Relaxed crystal structures

KNa3SiO4 (P-1), relaxed in r2SCAN:
{"group": "P-1", "cell": {"a": 5.578, "b": 5.825, "c": 8.477, "alpha": 79.56, "beta": 74.16, "gamma": 64.5}, "sites": [["Na", "2i", 0.4902, 0.7957, 0.4453], ["K", "2i", -0.0252, 0.3257, 0.3589], ["Na", "2i", 0.5979, 0.2249, 0.1547], ["Na", "2i", 0.7574, 0.7362, 0.0353], ["Si", "2i", 0.1763, 0.7559, 0.2363], ["O", "2i", 0.8623, 0.9051, 0.3432], ["O", "2i", 0.3593, 0.5224, 0.3528], ["O", "2i", 0.3276, 0.955, 0.1774], ["O", "2i", 0.1695, 0.6253, 0.0823]]}

CsNa3SiO4 (P-1), relaxed in r2SCAN:
{"group": "P-1", "cell": {"a": 5.816, "b": 5.999, "c": 8.538, "alpha": 76.91, "beta": 81.33, "gamma": 68.22}, "sites": [["Na", "2i", 0.5736, 0.7366, 0.397], ["Cs", "2i", 0.977, 0.2649, 0.3481], ["Na", "2i", 0.5735, 0.2243, 0.1349], ["Na", "2i", 0.7899, 0.7542, 0.042], ["Si", "2i", 0.2165, 0.6983, 0.2094], ["O", "2i", 0.9239, 0.8232, 0.278], ["O", "2i", 0.3795, 0.4752, 0.3467], ["O", "2i", 0.3573, 0.9014, 0.1603], ["O", "2i", 0.2121, 0.5778, 0.0559]]}

K2Na2SiO4 (P-1), relaxed in r2SCAN:
{"group": "P-1", "cell": {"a": 6.192, "b": 6.282, "c": 8.547, "alpha": 79.81, "beta": 69.66, "gamma": 60.49}, "sites": [["K", "2i", 0.535, 0.7573, 0.4147], ["K", "2i", 1.0608, 0.2562, 0.3623], ["Na", "2i", 0.6727, 0.2523, 0.1367], ["Na", "2i", 0.7449, 0.7513, 0.0154], ["Si", "2i", 0.1386, 0.7488, 0.23], ["O", "2i", 0.8552, 0.9562, 0.3437], ["O", "2i", 0.301, 0.5371, 0.3491], ["O", "2i", 0.3108, 0.8874, 0.1196], ["O", "2i", 0.0909, 0.6117, 0.1079]]}

Na3TlSiO4 (P-1), relaxed in r2SCAN:
{"group": "P-1", "cell": {"a": 5.757, "b": 5.65, "c": 8.652, "alpha": 77, "beta": 80.62, "gamma": 70.51}, "sites": [["Na", "2i", 0.5714, 0.7232, 0.4024], ["Tl", "2i", 1.0214, 0.2536, 0.3602], ["Na", "2i", 0.5836, 0.2232, 0.1609], ["Na", "2i", 0.7877, 0.7464, 0.0395], ["Si", "2i", 0.1985, 0.7179, 0.2138], ["O", "2i", 0.9048, 0.8332, 0.2776], ["O", "2i", 0.3477, 0.4771, 0.348], ["O", "2i", 0.3405, 0.9376, 0.1848], ["O", "2i", 0.2121, 0.6024, 0.0552]]}

Na2BaSiO4 (P-1), relaxed in r2SCAN:
{"group": "P-1", "cell": {"a": 5.434, "b": 5.606, "c": 9.29, "alpha": 78.32, "beta": 70.65, "gamma": 65.26}, "sites": [["Ba", "2i", 0.9042, 0.3461, 0.3767], ["Na", "2i", 0.677, 0.1122, 0.1575], ["Na", "2i", 0.7273, 0.6829, 0.0297], ["Si", "2i", 0.197, 0.7612, 0.2283], ["O", "2i", 0.9192, 0.8538, 0.3764], ["O", "2i", 0.4465, 0.5029, 0.2824], ["O", "2i", 0.3015, 1.0065, 0.1653], ["O", "2i", 0.1005, 0.6843, 0.0996]]}

Na4SiO4 (Cmcm), relaxed in r2SCAN:
{"group": "Cmcm", "cell": {"a": 8.379, "b": 8.474, "c": 6.427}, "sites": [["Na", "8e", 0.1673, 0, 0], ["Na", "8g", 0.3451, 0.2046, 0.25], ["Si", "4c", 0, 0.3233, 0.25], ["O", "8f", 0, 0.2091, 0.0397], ["O", "8g", 0.1649, 0.4278, 0.25]]}

CsNa3SiO4 (C2/c), relaxed in r2SCAN:
{"group": "C2/c", "cell": {"a": 5.682, "b": 17.024, "c": 5.773, "beta": 110.61}, "sites": [["Cs", "4e", 0, 0.1741, 0.25], ["Na", "4e", 0, 0.5589, 0.25], ["Na", "4e", 0, 0.7558, 0.25], ["Na", "4e", 0, 0.9696, 0.25], ["Si", "4e", 0, 0.3897, 0.25], ["O", "8f", 0.1292, 0.3342, 0.0897], ["O", "8f", 0.2165, 0.4457, 0.444]]}

RbNa3SiO4 (C2/c), relaxed in r2SCAN:
{"group": "C2/c", "cell": {"a": 5.639, "b": 16.688, "c": 5.733, "beta": 111.73}, "sites": [["Rb", "4e", 0, 0.1754, 0.25], ["Na", "4e", 0, 0.56, 0.25], ["Na", "4e", 0, 0.7569, 0.25], ["Na", "4e", 0, 0.9698, 0.25], ["Si", "4e", 0, 0.387, 0.25], ["O", "8f", 0.1263, 0.3304, 0.0884], ["O", "8f", 0.2217, 0.4435, 0.4491]]}
